Relaxed surfaces of Y2Ni4GaGe3 (P4mm)

Miller indices refer to the conventional cell with roughly a = 4.0 Å, c = 9.7 Å. A slab's termination, or an adsorbate's site, needn't be the most stable one. Unless it was free, the lattice is the bulk crystal's, which may come from another functional.

A (100) slab (3 Ga, 9 Ge, 12 Ni and 6 Y atoms), relaxed in r2SCAN+rVV10 with the first 10 atoms held:
30
Lattice="4.0236 0 0 0 9.7558 0 0 0 25.3589" pbc="T T F"
Ge 2.012 1.263 11.674
Ni 0 2.416 11.674
Y 2.012 4.894 11.674
Ni 0 7.324 11.674
Ge 2.012 8.502 11.674
Ni 2.012 2.416 13.685
Ga 0 3.621 13.685
Ge 0 6.143 13.685
Ni 2.012 7.324 13.685
Y 0 9.752 13.685
Ge 2.012 1.381 7.439
Ge 2.012 8.39 7.434
Ni 0 2.368 7.845
Y 2.012 4.869 7.782
Ni 0 7.392 7.848
Y 0 0.001 9.554
Ni 2.012 2.383 9.605
Ni 2.012 7.367 9.599
Ga 0 3.645 9.73
Ge 0 6.12 9.71
Ge 2.012 1.235 15.628
Ge 2.012 8.508 15.647
Ni 0 2.444 15.731
Ni 0 7.286 15.75
Y 2.012 4.865 15.847
Ni 2.012 2.435 17.514
Ni 2.012 7.275 17.527
Y 0 0.047 17.594
Ge 0 6.261 17.907
Ga 0 3.504 17.954

A (107) slab (8 Ga, 24 Ge, 32 Ni and 16 Y atoms), relaxed in r2SCAN+rVV10 with the first 44 atoms held:
80
Lattice="4.0236 0 0 0 29.8068 0 0 0 29.2422" pbc="T T F"
Ni 0 9.687 11.893
Ni 2.012 24.6 11.922
Ge 2.012 5.507 12.121
Ge 0 20.412 12.123
Ga 0 11.982 12.374
Ge 2.012 26.887 12.376
Ni 2.012 7.786 12.552
Ni 0 22.699 12.581
Y 2.012 14.3 12.918
Y 0 29.197 12.899
Ni 0 5.885 13.21
Ni 2.012 20.798 13.239
Ge 2.012 1.705 13.438
Ge 0 16.61 13.44
Ga 0 8.18 13.691
Ge 2.012 23.085 13.693
Ni 2.012 3.984 13.869
Ni 0 18.897 13.897
Y 2.012 10.498 14.235
Y 0 25.395 14.216
Ni 0 2.083 14.527
Ni 2.012 16.996 14.556
Ge 0 12.808 14.756
Ge 2.012 27.71 14.755
Ga 0 4.378 15.008
Ge 2.012 19.283 15.01
Ni 2.012 0.182 15.186
Ni 0 15.095 15.214
Y 0 21.593 15.533
Y 2.012 6.696 15.552
Ni 0 28.088 15.844
Ni 2.012 13.194 15.873
Ge 0 9.006 16.073
Ge 2.012 23.908 16.071
Ga 0 0.576 16.325
Ge 2.012 15.481 16.327
Ni 0 11.293 16.531
Ni 2.012 26.187 16.503
Y 0 17.791 16.85
Y 2.012 2.894 16.868
Ni 2.012 9.392 17.19
Ni 0 24.286 17.161
Ge 0 5.204 17.39
Ge 2.012 20.106 17.388
Y 2.012 29.672 8.003
Ge 0 1.945 8.132
Ni 0 4.057 9.017
Ni 2.012 2.504 9.267
Y 2.012 25.816 9.309
Ge 0 27.97 9.317
Ge 2.012 4.938 9.558
Ni 0 0.44 9.999
Y 0 7.005 10.415
Y 2.012 21.998 10.64
Ni 2.012 28.388 10.584
Ge 2.012 9.188 10.68
Ge 0 24.152 10.671
Ge 2.012 0.901 11.062
Ni 0 26.498 11.228
Y 0 3.205 11.597
Ni 2.012 11.272 11.591
Y 2.012 18.227 11.957
Ga 0 26.578 17.641
Ge 2.012 11.696 17.672
Ni 2.012 22.384 17.824
Ni 0 7.546 17.927
Y 0 13.974 18.121
Ni 2.012 5.932 18.173
Ni 0 20.495 18.477
Ge 2.012 16.292 18.71
Ga 0 22.787 18.959
Ge 2.012 8.038 19.102
Ni 2.012 18.58 19.138
Y 0 10.222 19.358
Ni 0 16.746 19.736
Ge 2.012 12.28 20.259
Ga 0 19.011 20.277
Ni 2.012 14.717 20.422
Ni 0 13.166 20.75
Ga 0 15.322 21.545

A (215) slab (8 Ga, 24 Ge, 32 Ni and 16 Y atoms), relaxed in r2SCAN+rVV10 with the first 32 atoms held:
80
Lattice="8.997 0 0 0 13.271 0 0 0 25.2413" pbc="T T F"
Y 3.599 4.882 10.639
Y 8.097 11.503 10.652
Ge 0.9 3.341 10.837
Ge 5.398 9.975 10.838
Ni 2.699 1.883 10.957
Ni 7.198 8.497 10.977
Ni 5.398 2.493 11.618
Ni 0.9 9.107 11.639
Ga 7.198 0.997 11.774
Ge 2.699 7.631 11.776
Y 0 6.102 11.962
Y 4.498 12.723 11.975
Ge 6.298 4.561 12.159
Ge 1.799 11.195 12.161
Ni 8.097 3.103 12.28
Ni 3.599 9.717 12.3
Ni 1.799 3.713 12.941
Ni 6.298 10.327 12.962
Ga 3.599 2.217 13.097
Ge 8.097 8.851 13.099
Y 0.9 0.672 13.298
Y 5.398 7.322 13.284
Ge 2.699 5.781 13.482
Ge 7.198 12.415 13.483
Ni 4.498 4.323 13.602
Ni 0 10.936 13.623
Ni 7.198 4.933 14.264
Ni 2.699 11.546 14.284
Ga 0 3.437 14.42
Ge 4.498 10.071 14.421
Y 6.298 1.892 14.621
Y 1.799 8.542 14.607
Ge 4.536 3.953 7.695
Ga 0.079 10.68 7.79
Ni 2.878 5.474 8.031
Ni 7.397 12.18 8.025
Ge 8.14 1.076 8.1
Y 1.871 2.32 8.204
Ge 3.622 7.652 8.168
Y 6.351 8.873 8.25
Ni 5.283 6.031 8.431
Ni 0.847 12.779 8.422
Ge 0.802 5.094 8.891
Ga 5.343 11.777 8.948
Ni 3.654 0.066 9.176
Ni 8.182 6.689 9.208
Y 7.183 3.653 9.323
Y 2.717 10.253 9.403
Ge 4.552 2.165 9.471
Ge 0.068 8.79 9.473
Ni 6.316 0.638 9.592
Ni 1.768 7.196 9.601
Ni 8.982 1.27 10.314
Ge 6.291 6.403 10.437
Ni 4.502 7.877 10.365
Ga 1.787 13.044 10.481
Ge 3.609 0.361 14.813
Ge 8.115 7.003 14.813
Ni 0.923 5.544 14.931
Ni 5.415 12.164 14.914
Ni 3.638 6.256 15.611
Ni 8.132 12.84 15.654
Ga 5.323 4.611 15.774
Ge 0.847 11.237 15.784
Y 2.707 3.118 15.902
Y 7.216 9.787 15.913
Ni 1.709 0.085 16.043
Ni 6.211 6.742 16.025
Ge 0.096 1.691 16.366
Ge 4.622 8.343 16.376
Ni 4.609 0.715 16.825
Ni 0.117 7.418 16.81
Y 8.019 4.514 17.01
Y 3.54 11.13 17.034
Ga 1.825 5.821 17.107
Ge 6.285 12.394 17.107
Ni 7.018 1.303 17.227
Ni 2.543 8.015 17.215
Ge 5.339 2.804 17.513
Ge 0.853 9.486 17.586

A (223) slab (8 Ga, 24 Ge, 32 Ni and 16 Y atoms), relaxed in r2SCAN+rVV10 with the first 32 atoms held:
80
Lattice="5.6902 0 0 2.8451 21.2967 0 0 0 26.0845" pbc="T T F"
Ni 1.423 0.503 11.077
Ni 4.268 0.503 11.077
Ge 2.845 4.488 11.267
Y 2.845 19.013 11.41
Ga 5.69 12.256 11.56
Ni 4.268 16.219 11.741
Ni 7.113 16.219 11.741
Ge 5.69 20.173 11.918
Y 2.845 13.422 12.07
Ge 5.69 6.649 12.213
Ni 1.423 10.582 12.38
Ni 4.268 10.582 12.38
Ge 5.69 14.566 12.57
Y 2.845 7.794 12.714
Ga 5.69 1.037 12.863
Ni 1.423 5 13.044
Ni 4.268 5 13.044
Ge 5.69 8.955 13.221
Y 2.845 2.203 13.373
Ge 2.845 16.727 13.516
Ni 4.268 20.66 13.683
Ni 7.113 20.66 13.683
Ge 5.69 3.348 13.874
Y 5.69 17.872 14.017
Ga 2.845 11.116 14.167
Ni 4.268 15.078 14.347
Ni 7.113 15.078 14.347
Ge 2.845 19.033 14.525
Y 5.69 12.281 14.676
Ge 2.845 5.509 14.819
Ni 1.423 9.441 14.987
Ni 4.268 9.441 14.987
Ga 5.689 3.175 7.607
Ni 1.265 7.204 8.033
Ni 4.425 7.204 8.035
Ge 2.845 18.979 8.143
Y 2.844 4.509 8.254
Ni 1.381 1.659 8.637
Ni 4.308 1.658 8.636
Ge 5.69 5.454 8.664
Ga 2.844 13.341 8.908
Y 5.691 20.179 8.863
Ni 4.141 17.446 9.268
Ni 7.239 17.446 9.268
Ge 2.845 21.219 9.261
Ge 2.844 7.819 9.536
Y 5.69 14.65 9.563
Ni 4.234 11.789 9.866
Ni 7.146 11.789 9.865
Ge 2.845 15.654 9.916
Y 5.69 8.976 10.098
Ga 2.845 2.198 10.31
Ni 1.44 6.147 10.452
Ni 4.25 6.148 10.451
Ge 2.845 10.103 10.569
Y 5.689 3.36 10.809
Ge 5.69 17.859 10.887
Ge 2.845 13.428 15.188
Y 5.691 6.635 15.268
Ga 5.691 21.232 15.515
Ni 1.435 3.816 15.701
Ni 4.256 3.817 15.701
Ge 2.845 7.82 15.809
Y 5.69 1.023 15.927
Ni 4.383 19.408 16.148
Ni 6.998 19.408 16.148
Ge 5.69 15.673 16.161
Ge 2.847 2.186 16.513
Y 2.844 16.684 16.555
Ga 5.691 10.033 16.817
Ni 4.397 13.867 16.798
Ni 6.984 13.867 16.797
Y 2.844 11.089 17.212
Ge 5.691 17.917 17.298
Ge 5.691 4.435 17.406
Ni 1.315 8.204 17.447
Ni 4.377 8.202 17.446
Y 2.846 5.552 17.795
Ge 5.691 12.299 17.871
Ge 5.692 6.64 18.503
